Relaxed structures: Ama2 Sr2SnS4(100) on F-43m InP(110)

2 cells of Sr2SnS4(100) on 3 of InP(110), with [001] along [1-1-2]; the film is strained by −0.9% and −1.3% in the plane and +1.1% along its normal. The learned potential PET-MAD placed the film on the substrate, for up to three pairs of terminations. DFT then relaxed up to 6 Å on each side of the interface, with the rest of the substrate held and the rest of the film rigid, and the same atoms of each slab alone.

The interface (33 In, 33 P, 32 S, 8 Sn and 16 Sr atoms), relaxed in r2SCAN+rVV10:
122
Lattice="4.162 5.886 0 -8.3241 5.886 0 0 0 56" pbc="T T F"
P -2.083 4.235 7.104
P 2.079 4.235 7.104
P -2.083 10.121 7.104
In -4.165 5.468 7.765
In -0.003 5.468 7.765
In -4.165 11.354 7.765
In -2.078 2.93 9.325
In -6.24 8.816 9.325
In -2.078 8.816 9.325
P 0.002 1.466 9.425
P -4.16 7.352 9.425
P 0.002 7.352 9.425
P -2.08 4.383 11.458
P 2.082 4.383 11.458
In -4.16 5.865 11.518
In 0.002 5.865 11.518
P -2.08 10.269 11.458
In -4.16 11.752 11.518
P 0 1.472 13.564
In -2.081 2.943 13.564
In 2.081 2.943 13.564
P -4.162 7.357 13.564
P 0 7.357 13.564
In -2.081 8.829 13.564
In 0 0 15.646
P -6.243 4.414 15.646
P -2.081 4.415 15.646
P 2.081 4.415 15.646
In -4.162 5.886 15.646
In 0 5.886 15.646
P 0 1.472 17.726
In -2.081 2.943 17.726
In 2.081 2.943 17.726
P -4.162 7.357 17.726
P 0 7.357 17.726
In -2.081 8.829 17.726
In 0 0 19.808
P -6.243 4.414 19.808
P -2.081 4.415 19.808
P 2.081 4.415 19.808
In -4.162 5.886 19.808
In 0 5.886 19.808
P 0 1.472 21.889
In -2.081 2.943 21.889
In 2.081 2.943 21.889
P -4.162 7.357 21.889
P 0 7.357 21.889
In -2.081 8.829 21.889
P 2.054 4.462 23.902
In -4.127 11.718 23.905
P -2.086 4.394 23.993
In -4.156 5.891 23.974
In -0.047 5.935 24.025
P -2.056 10.255 24.017
P 0.025 1.433 25.944
In 2.051 2.966 25.922
In -2.028 2.917 26.096
P -4.167 7.372 26.074
P -0.02 7.401 26.151
In -2.096 8.891 26.218
In -3.982 5.497 27.819
In -4.256 11.518 27.818
P 1.988 4.322 28.042
In -0.108 5.71 28.068
P -2.013 4.094 28.31
P -2.085 10.296 28.394
Sr -6.092 7.668 29.417
S -0.67 1.387 29.796
S -3.289 7.048 29.841
S 0.036 6.274 30.89
Sn 2.368 5.98 31.496
Sr -2.494 9.263 31.503
S -3.612 3.55 31.712
S -5.601 9.518 31.734
Sr -0.659 3.594 31.813
Sn -3.979 5.872 31.845
S -6.364 6.185 31.852
S -1.225 1.213 33.558
S -3.062 7.127 33.656
Sr 0.027 7.694 34.106
Sr -6.112 7.821 34.205
S -5.653 4.486 34.744
S 0.54 4.508 34.688
S 0.823 1.218 36.679
S -2.602 2.933 36.68
Sn -0.262 3.39 36.678
Sr -3.76 5.743 36.684
Sr 2.483 5.743 36.684
S -1.258 7.104 36.679
S -4.683 8.819 36.68
Sn -2.343 9.276 36.678
S -5.671 4.487 38.647
S 0.572 4.487 38.647
Sr -6.17 7.764 39.207
Sr 0.073 7.764 39.207
S -1.103 1.26 39.768
S -3.184 7.146 39.768
Sr -0.554 3.478 41.728
S -3.585 3.638 41.732
Sn -3.943 5.994 41.735
Sn 2.3 5.994 41.735
S -6.353 6.288 41.734
S -0.11 6.288 41.734
Sr -2.635 9.364 41.728
S -5.666 9.524 41.732
S -1.102 1.264 43.697
S -3.183 7.15 43.697
Sr 0.051 7.744 44.264
Sr -6.227 7.75 44.295
S 0.571 4.455 44.749
S -5.719 4.463 44.753
Sr 2.75 5.686 46.36
Sr -3.934 5.824 46.64
S -2.417 3.026 46.768
S -1.344 7.032 46.751
S -4.639 8.806 46.782
Sn -2.329 9.255 46.768
Sn -0.039 3.484 46.891
S -7.395 7.183 47.015
S 0.862 4.909 48.601
S -5.483 4.347 48.709
Sr 0.25 7.759 48.902

The strained slab of Ama2 Sr2SnS4(100) alone (32 S, 8 Sn and 16 Sr atoms), relaxed in r2SCAN+rVV10:
56
Lattice="4.162 5.886 0 -8.3241 5.886 0 0 0 33.6" pbc="T T F"
Sr -6.232 7.918 7.087
S -3.392 7.261 7.293
S -0.796 1.666 7.409
S -0.064 6.414 8.984
Sn 2.319 6.236 9.12
S -3.616 3.666 9.218
S 2.684 3.839 9.23
Sn -3.968 5.994 9.241
S -6.395 6.182 9.254
Sr -2.506 9.221 9.346
Sr -0.695 3.713 9.642
S -3.189 7.091 11.25
S -1.128 1.251 11.255
Sr -6.184 7.75 11.732
Sr 0.071 7.707 11.709
S -5.671 4.478 12.31
S 0.578 4.517 12.319
S 0.818 1.211 14.266
S -2.607 2.926 14.267
Sn -0.267 3.383 14.265
Sr -3.765 5.736 14.271
Sr 2.478 5.736 14.271
S -1.263 7.097 14.266
S -4.688 8.812 14.267
Sn -2.348 9.269 14.265
S -5.676 4.481 16.233
S 0.567 4.481 16.233
Sr -6.174 7.758 16.794
Sr 0.069 7.758 16.794
S -1.108 1.254 17.355
S -3.189 7.139 17.355
Sr -0.559 3.471 19.315
S -3.59 3.632 19.319
Sn -3.947 5.987 19.322
Sn 2.296 5.987 19.322
S -6.358 6.282 19.321
S -0.115 6.282 19.321
Sr -2.64 9.357 19.315
S -5.671 9.518 19.319
S -1.107 1.257 21.284
S -3.188 7.143 21.284
Sr -6.232 7.743 21.882
Sr 0.047 7.738 21.851
S 0.566 4.448 22.336
S -5.723 4.456 22.339
Sr 2.746 5.68 23.947
Sr -3.939 5.817 24.227
S -1.348 7.025 24.338
S -2.422 3.019 24.355
S -4.644 8.8 24.368
Sn -2.334 9.249 24.355
Sn -0.043 3.478 24.477
S -7.399 7.176 24.602
S 0.857 4.902 26.188
S -5.488 4.34 26.295
Sr 0.245 7.753 26.488
